Relaxed structures from a DFT study of an O vacancy near the interface of HfO2/SiO2 on Si0.75Ge0.25(001) strained to Si

They can include metastable forms and reference structures, such as a clean host or a free molecule. Learned potentials proposed many of the starting structures, and made any amorphous part.

A periodic cell (Ge44H8Hf66O259Si200, charge +1, net moment 1 μB), relaxed in HSE06:
577
Lattice="10.8885 10.8885 0 -10.8885 10.8885 0 1.0626 -0.3853 38.1647" pbc="T T T"
O -2.571 8.138 0.148
O -8.046 13.654 0.09
O 2.841 13.654 0.119
O -2.571 19.028 0.15
Si -1.408 9.271 0.209
Si -6.844 14.75 0.226
Si -1.409 20.162 0.209
Si 1.598 1.746 0.328
Si 1.998 7.063 0.303
Si -6.814 9.401 0.292
Si 4.066 9.391 0.294
Si 4.045 14.749 0.254
Si 2.007 17.961 0.297
Si -3.678 6.985 0.413
Si 1.596 12.636 0.361
Si -3.677 17.875 0.416
Si -1.752 3.574 0.501
Si -3.391 12.691 0.503
Si 7.499 12.693 0.509
Si -1.749 14.46 0.508
Si 0.25 8.148 1.516
Si 0.252 19.039 1.51
Si 3.068 5.507 1.646
Ge -5.296 8.192 1.641
Ge 5.591 8.189 1.644
Si -2.375 10.943 1.648
Ge 2.831 10.947 1.567
Si 8.514 10.942 1.648
Ge -8.057 10.956 1.556
Si -5.212 13.673 1.622
Si 5.679 13.668 1.635
Ge -2.579 5.395 1.749
Si 3.063 16.404 1.652
Ge 0.068 2.764 1.764
Ge 0.062 13.656 1.789
Ge -2.577 16.284 1.752
Si -6.592 12.274 2.946
Ge 1.552 4.221 3.003
Si -1.073 6.797 2.967
Si -9.369 9.539 2.978
Si 1.516 9.534 2.989
Ge -3.873 9.626 2.984
Ge 7.016 9.625 2.985
Si 4.299 12.268 2.954
Ge 1.55 15.119 3.016
Si -1.07 17.689 2.967
Si -3.973 4.107 3.148
Si -6.554 6.818 3.117
Si 4.333 6.811 3.117
Si -3.978 14.996 3.145
Si -1.119 1.304 3.177
Si -1.129 12.191 3.192
Si -2.537 2.73 4.43
Si 0.2 5.519 4.446
Si -7.976 8.221 4.376
Ge -2.481 8.169 4.354
Si 2.913 8.212 4.381
Si -5.278 10.948 4.387
Si 5.616 10.945 4.392
Ge -7.955 13.637 4.364
Si -2.55 13.622 4.441
Ge 2.936 13.638 4.365
Ge -2.478 19.059 4.356
Si -5.238 5.491 4.524
Si 5.65 5.487 4.527
Si -10.626 10.861 4.478
Si 0.258 10.858 4.487
Si 0.198 16.418 4.456
Si 1.588 1.385 5.813
Si -1.157 4.112 5.788
Si 4.258 4.12 5.792
Si -3.847 6.849 5.831
Si 7.044 6.848 5.832
Si 1.565 6.868 5.761
Si -1.148 9.533 5.783
Si 9.747 9.54 5.778
Si -6.609 9.571 5.777
Si 4.285 9.565 5.778
Si -3.924 12.279 5.766
Si 1.59 12.276 5.814
Si 6.982 12.278 5.758
Si -1.161 15.009 5.793
Si 4.261 15.013 5.79
Si 1.567 17.772 5.763
Ge -2.534 10.915 7.138
Ge 8.365 10.916 7.14
Si 0.21 2.754 7.169
Si -2.479 5.493 7.18
Ge 2.908 5.498 7.168
Si -5.231 8.22 7.169
Ge 0.183 8.164 7.182
Si 5.662 8.217 7.174
Si -7.928 10.952 7.183
Si 2.97 10.953 7.177
Ge -5.292 13.623 7.17
Si 0.211 13.647 7.166
Ge 5.621 13.633 7.151
Si -2.48 16.387 7.193
Ge 2.911 16.398 7.162
Ge 0.188 19.07 7.187
Si -1.151 1.397 8.536
Si -6.568 6.848 8.547
Si 4.319 6.84 8.545
Ge 1.569 9.59 8.549
Si -1.15 12.281 8.523
Si 1.544 15.029 8.545
Ge -3.889 4.15 8.556
Si 1.543 4.126 8.555
Si -1.167 6.817 8.61
Ge -9.324 9.604 8.573
Si -3.888 9.57 8.561
Si 7.018 9.562 8.562
Si -6.621 12.28 8.618
Si 4.303 12.286 8.59
Ge -3.896 15.029 8.552
Si -1.161 17.726 8.614
Si 0.138 0.044 9.943
Si 2.909 2.811 9.942
Si -2.53 8.224 9.935
Si 0.15 10.921 9.912
Si 5.71 10.944 9.936
Si 2.957 13.723 9.889
Ge -2.523 2.733 9.967
Si -5.253 5.509 9.956
Si 0.216 5.467 9.958
Si 5.623 5.491 9.951
Ge -7.919 8.201 9.97
Ge 2.969 8.2 9.961
Si 8.367 8.23 9.964
Si -5.207 10.937 9.951
Ge -2.528 13.606 9.954
Si 0.215 16.371 9.956
Si 1.567 12.321 11.108
Si 1.494 1.441 11.208
Si -1.17 4.142 11.303
Si 1.563 6.832 11.333
Si -3.908 6.891 11.284
Si 6.991 6.852 11.272
Si -6.52 9.586 11.315
Si -1.196 9.576 11.347
Si 4.394 9.585 11.279
Si -1.179 15.029 11.272
Si 1.565 17.729 11.344
Si 4.298 4.133 11.361
Si 9.689 9.603 11.394
Si -3.89 12.252 11.404
Si 7.011 12.26 11.412
Si 4.306 15.044 11.357
Ge -7.951 11.02 12.527
Ge 2.993 11.051 12.476
Ge 0.187 13.578 12.522
Ge 0.092 2.686 12.668
Si 2.968 5.549 12.708
Ge -2.511 5.567 12.662
Si 0.213 8.225 12.675
Ge 5.697 8.204 12.736
Ge -2.553 16.386 12.677
Si 2.985 16.46 12.724
Si 0.202 19.103 12.695
Ge -5.195 8.227 12.789
Si -2.55 10.886 12.807
Si -5.234 13.643 12.763
Si 5.662 13.66 12.752
Si 8.337 10.933 12.869
Si 1.678 9.643 13.816
Ge 1.556 4.111 13.925
Si -9.28 9.642 13.905
Ge 1.564 14.99 13.881
Si -1.098 12.236 14.03
Si -3.888 4.201 14.065
Si -1.129 6.917 14.108
Si -6.609 12.249 14.077
Si 4.3 12.264 14.081
Si -3.893 15.008 14.14
Si -1.154 17.758 14.067
Si 4.258 6.914 14.164
Si -6.663 6.957 14.226
Ge 7.03 9.534 14.34
Si 9.652 12.291 14.281
Ge -3.839 9.562 14.394
Si 2.638 2.523 15.25
Si 0.573 11.097 15.243
Si 2.636 13.421 15.236
Si 0.018 16.122 15.221
Si 0.044 5.285 15.269
Si 3.283 8.781 15.269
Si -2.165 13.871 15.291
Si 0.518 0.221 15.354
Si -4.995 5.792 15.402
Si 5.861 5.761 15.441
Si -7.647 8.824 15.37
Si 5.057 10.439 15.374
Si -5.837 10.463 15.409
Si -2.303 3.198 15.479
Si 8.246 7.847 15.617
Si -2.614 7.87 15.702
O 1.558 1.41 15.767
O 1.574 12.292 15.758
O -1.074 15.006 15.782
O -1.081 4.218 15.877
O -3.816 6.79 15.924
O 7.064 6.765 15.896
H 0.788 16.727 16.328
H 0.815 5.901 16.369
O 3.085 3.3 16.602
O 0.292 10.205 16.597
O -2.698 13.079 16.618
O 3.053 14.253 16.593
O 2.49 8.615 16.721
H 5.282 10.848 16.792
H -5.61 10.897 16.818
O 5.325 16.1 16.834
O 0.306 21.168 16.755
O 5.169 5.354 16.86
O 7.779 13.84 16.927
O 2.485 19.577 16.851
O -1.986 18.994 17.106
O -1.983 8.044 17.227
Si 1.308 9.359 17.553
Si 1.276 20.265 17.707
Si 5.135 14.98 17.943
Si -3.022 13.55 18.125
O -4.449 14.308 18.057
Si 2.511 14.305 18.129
O -0.878 16.805 18.115
Si 2.65 3.361 18.15
O -0.77 5.917 18.223
O 1 14.864 18.218
O 1.136 3.977 18.306
O 0.419 8.257 18.322
Si -5.53 15.485 18.261
Si -1.103 18.392 18.332
Si -0.999 7.51 18.411
O 0.334 19.129 18.368
Si 7.851 13.98 18.523
O 2.007 10.309 18.641
O -1.709 14.373 18.632
O 2.719 12.832 18.707
O 3.871 4.211 18.808
O -8.16 12.769 18.76
O 3.75 15.215 18.775
Si -0.447 15.395 18.792
Si -0.237 4.568 18.939
O -8.944 10.261 18.884
O -1.561 3.553 18.959
O 6.615 15.183 19.041
O -3.321 12.296 19.068
O 7.309 12.666 19.24
O 6.046 5.506 19.411
Si 2.113 11.619 19.569
Si -8.794 11.644 19.713
O -1.879 18.595 19.764
O -1.585 7.734 19.927
O 6.695 10.152 20.043
O 0.624 12.156 19.967
O 0.62 1.329 20.099
O -4.048 9.982 20.073
O -4.85 6.67 20.326
O 9.136 11.272 20.41
Si -3.246 11.372 20.376
Si 7.521 11.511 20.389
O -0.209 15.64 20.355
O 0.008 4.867 20.486
Si -4.449 5.142 20.599
O -1.65 11.121 20.618
O 2.985 11.281 20.862
O -7.923 11.433 21.043
Si -4.498 16.031 20.953
Hf -4.923 8.591 21.126
Si -0.522 1.069 21.182
Si -0.385 11.924 21.18
Hf 6.035 8.752 21.289
O -3.066 15.398 21.321
O -3.061 4.993 21.407
O 5.311 15.196 21.387
Si -1.671 18.838 21.355
Si -1.627 7.889 21.53
O 6.357 6.622 21.625
O -5.663 15.061 21.551
O -3.769 12.039 21.737
O 3.147 16.587 21.695
O -0.531 19.836 21.704
O 3.14 5.749 21.783
O 7.154 12.083 21.828
O 3.018 13.895 21.763
O -0.916 2.44 22.034
Hf -1.082 4.476 22.026
O -3.23 8.001 22.013
O -6.695 8.107 22.021
O 4.178 8.193 21.974
O -0.789 13.289 22.024
Hf -1.142 15.342 22.006
O 7.85 8.498 22.112
Si 3.853 15.186 22.105
O 1.555 7.865 22.185
O -0.873 9.073 22.224
O -1.53 17.447 22.236
O 1.56 18.605 22.214
O 2.835 3.125 22.324
Si 3.832 4.377 22.31
Si 2.973 7.21 22.443
O 0.406 11.215 22.417
Si 2.979 17.994 22.442
O -1.306 6.564 22.454
O 10.935 11.164 22.475
O -5.299 10.055 22.625
O 5.635 10.048 22.683
Hf 3.057 12.034 22.698
Hf -7.769 11.912 22.962
Hf 0.712 20.122 23.22
O 0.419 4.759 23.316
Hf 0.759 9.309 23.338
O -8.254 9.909 23.373
O 4.822 12.586 23.401
O 0.402 15.702 23.356
Hf -3.335 17.461 23.43
Hf -3.263 6.443 23.49
O 2.716 10.053 23.501
Hf -4.288 11.627 23.604
Hf 6.492 11.668 23.662
O -5.956 12.727 23.662
O 1.534 1.8 23.84
O 1.624 12.969 23.757
O 3.785 15.334 23.793
O 6.445 15.751 23.912
O 3.827 4.591 23.964
O -4.412 15.831 23.962
Hf -0.492 1.511 24.132
O -2.019 4.761 24.114
O 3.293 7.195 24.109
O -5.018 7.405 24.065
Hf -6.371 9.049 24.1
Hf -0.373 12.498 24.082
O -2.434 12.821 24.122
O -2.031 15.713 24.089
O 3.307 17.969 24.116
O 5.867 7.501 24.197
Hf 4.476 9.084 24.153
O 8.362 12.775 24.222
Hf 1.859 3.785 24.361
Hf 1.849 14.824 24.521
O 0.568 18.712 24.734
Hf -0.454 6.034 24.849
O 0.583 7.836 24.791
O -2.224 7.35 24.914
O 10.651 10.582 24.881
O -0.137 10.689 24.883
Hf -0.531 16.95 24.88
O -2.219 18.294 24.913
O -4.749 10.071 25.025
Hf 5.039 5.845 25.134
O 6.067 10.119 25.076
Hf -3.383 14.422 25.139
Hf 7.447 14.397 25.149
Hf 4.988 16.683 25.052
O -7.292 11.294 25.175
O 0.121 3.032 25.422
O 3.611 11.535 25.545
O 0.11 13.914 25.48
O 1.372 5.478 25.585
O -4.299 12.477 25.627
O 6.388 12.569 25.649
O 1.272 16.417 25.713
Hf -6.336 13.009 25.841
O 2.733 2.98 26.044
O -7.209 8.769 26.029
O -5.304 14.837 26.049
O 5.544 14.92 26.041
Hf 2.154 7.307 26.146
O 3.66 8.782 26.061
Hf 2.14 18.239 26.102
O 2.671 14 26.185
O -4.226 6.204 26.427
Hf 4.512 13.131 26.39
O 6.661 6.229 26.491
O 3.747 6.016 26.645
O -2.285 9.727 26.615
O 8.557 9.71 26.639
O 3.707 16.878 26.599
O -1.098 5.979 26.73
O -1.171 16.878 26.758
Hf -2.62 7.513 26.926
Hf 8.25 7.548 26.934
Hf 10.467 10.394 26.931
Hf -4.08 10.586 26.875
Hf 6.734 10.574 26.918
O 1.427 0.739 27.012
O -2.95 3.666 27.045
O 1.246 9.083 27.029
Hf -7.898 10.444 26.978
Hf -0.372 10.42 26.951
O -2.927 14.594 27.044
O 1.24 19.98 26.982
Hf 3.008 10.423 27.062
O 1.426 11.635 27.147
O -0.987 12.315 27.228
O 9.907 12.316 27.176
Hf 0.92 2.67 27.322
Hf 0.91 13.562 27.4
O -6.196 11.703 27.453
O -4.383 8.754 27.698
O 4.815 11.484 27.696
O 6.466 8.774 27.766
Hf 6.462 15.706 27.979
Hf -4.402 15.757 28.038
O 1.922 6.868 28.202
O -0.967 7.884 28.195
O 1.933 17.83 28.2
O -0.955 18.802 28.178
O -0.532 3.88 28.34
O 7.322 11.911 28.344
O -3.656 11.977 28.313
O 4.995 14.105 28.314
O -0.538 14.784 28.376
O 2.227 3.75 28.469
Hf 8.853 13.34 28.54
Hf -2.057 13.353 28.535
O 2.246 14.662 28.545
Hf 3.343 5.441 28.635
O -2.909 6.088 28.639
O -5.992 14.494 28.585
Hf 3.255 16.414 28.63
O -2.91 17.028 28.709
Hf -0.962 5.82 28.891
O -5.72 6.255 28.95
Hf -0.981 16.727 28.912
O 5.191 6.331 29.009
O -8.148 9.683 28.966
O -0.293 10.289 29.028
O 10.591 10.314 29.015
Hf 0.808 8.471 29.128
O 2.775 9.629 29.053
Hf 0.79 19.397 29.117
Hf -5.307 12.724 29.346
O 0.905 1.843 29.507
Hf -5.144 8.254 29.521
Hf 5.672 12.522 29.476
Hf 5.746 8.254 29.597
O 0.912 12.747 29.566
O -3.616 14.321 29.56
O 7.263 14.286 29.574
O -5.508 10.39 29.767
O 5.44 10.42 30
O -7.167 12.34 30.028
O 3.728 12.322 30.082
O 0.175 17.798 30.246
O 0.164 6.892 30.257
Hf 2.353 2.93 30.354
O -1.645 12.723 30.418
O 9.258 12.729 30.428
Hf 2.382 13.812 30.406
O 2.886 5.067 30.523
O -3.55 8.15 30.526
O 2.976 15.955 30.539
O 7.364 8.139 30.563
Hf -7.311 10.301 30.624
Hf 3.559 10.294 30.716
Hf -0.015 11.339 30.745
Hf 10.88 11.353 30.738
O -1.362 4.617 30.899
O -1.362 15.516 30.918
O -6.52 8.398 30.997
O 0.897 9.322 31.038
O 0.902 20.226 31.022
O 4.371 8.397 31.072
O -5.046 13.345 31.386
O 5.835 13.357 31.442
Hf -2.974 14.099 31.554
Hf 7.914 14.109 31.562
O 1.944 0.825 31.739
O 1.053 3.651 31.805
O 1.938 11.694 31.789
O 1.067 14.579 31.81
Si -0.316 4.459 32.111
Si -3.191 8.376 32.086
Si 7.713 8.364 32.121
Si -0.312 15.367 32.127
O 3.505 3.351 32.209
O -3.822 4.904 32.246
O -3.826 15.778 32.247
O -1.73 7.818 32.335
Hf 0.263 7.825 32.299
O 3.491 14.232 32.264
Hf 0.275 18.732 32.3
O 2.383 7.173 32.438
O -1.022 10.959 32.438
O 9.883 10.956 32.437
O 2.39 18.078 32.412
O -1.711 18.695 32.36
O -3.43 9.925 32.453
O 7.48 9.911 32.489
Hf 2.504 5.149 32.615
Hf 2.518 16.056 32.619
Si -6.061 13.456 32.665
Si 4.818 13.453 32.715
O 0.34 5.772 32.762
O -7.666 9.814 32.81
O -3.085 12.568 32.787
O 7.814 12.558 32.777
O 0.346 16.685 32.771
O -4.398 7.57 32.914
O 6.507 7.555 32.944
O 3.207 9.802 32.877
O -6.633 11.981 33.041
O 4.728 5.916 33.116
Hf -6.833 7.929 33.106
Hf 4.048 7.908 33.143
Si -2.493 11.107 33.081
Si 8.414 11.104 33.09
Si -8.137 11.335 33.123
O 4.245 11.976 33.091
O 4.724 16.815 33.1
O -1.126 3.553 33.221
Si 2.74 11.327 33.18
O -1.106 14.445 33.234
Si -4.518 5.917 33.257
Si 6.376 5.902 33.266
O -5.462 14.174 33.999
O 5.425 14.183 34.037
O 0.285 8.681 34.086
O 0.296 19.581 34.088
O 1.929 0.751 34.443
O 1.917 11.634 34.495
O 2.428 5.169 34.576
O 2.442 16.076 34.575
O -3.71 5.827 34.667
O -2.65 10.922 34.702
O 8.259 10.933 34.712
O -3.697 16.688 34.672
Si -0.91 3.403 34.883
Si -0.9 14.289 34.895
O 3.407 7.573 34.992
O 3.42 18.485 34.958
O 0.615 2.845 35.219
O 0.624 13.743 35.243
O -1.266 4.88 35.419
O -1.635 7.438 35.404
O -2.087 13.348 35.413
O 8.789 13.363 35.417
O -1.257 15.761 35.441
O -1.622 18.318 35.403
O 3.482 2.507 35.479
Si -0.14 8.109 35.525
O 3.483 13.394 35.514
Si -5.783 13.656 35.53
Si -0.133 19.003 35.525
Si 1.955 1.92 35.578
Si -2.405 6.034 35.624
Si 2.426 6.414 35.606
Si 1.954 12.814 35.617
Si 5.107 13.654 35.563
Si -2.397 16.916 35.631
Si 2.447 17.327 35.595
Si -3.088 12.1 35.717
Si 7.803 12.104 35.725
O -4.695 12.435 35.663
O 6.193 12.43 35.68
O 0.921 6.946 35.877
O 0.943 17.854 35.878
O -0.075 9.181 36.774
O 5.441 14.647 36.812
O -5.454 14.651 36.782
O -0.079 20.074 36.774
O 1.87 1.231 37.04
O 2.828 5.857 37.081
O -3.013 5.969 37.126
O 1.862 12.129 37.078
O 2.857 16.765 37.066
O -3.013 16.862 37.13
O -2.775 11.653 37.227
O 8.12 11.654 37.233
H -0.207 3.626 37.343
H -5.102 9.591 37.251
H 5.774 9.585 37.253
H -0.191 14.513 37.356
O -6.865 7.922 37.983
O 4.018 7.908 37.983
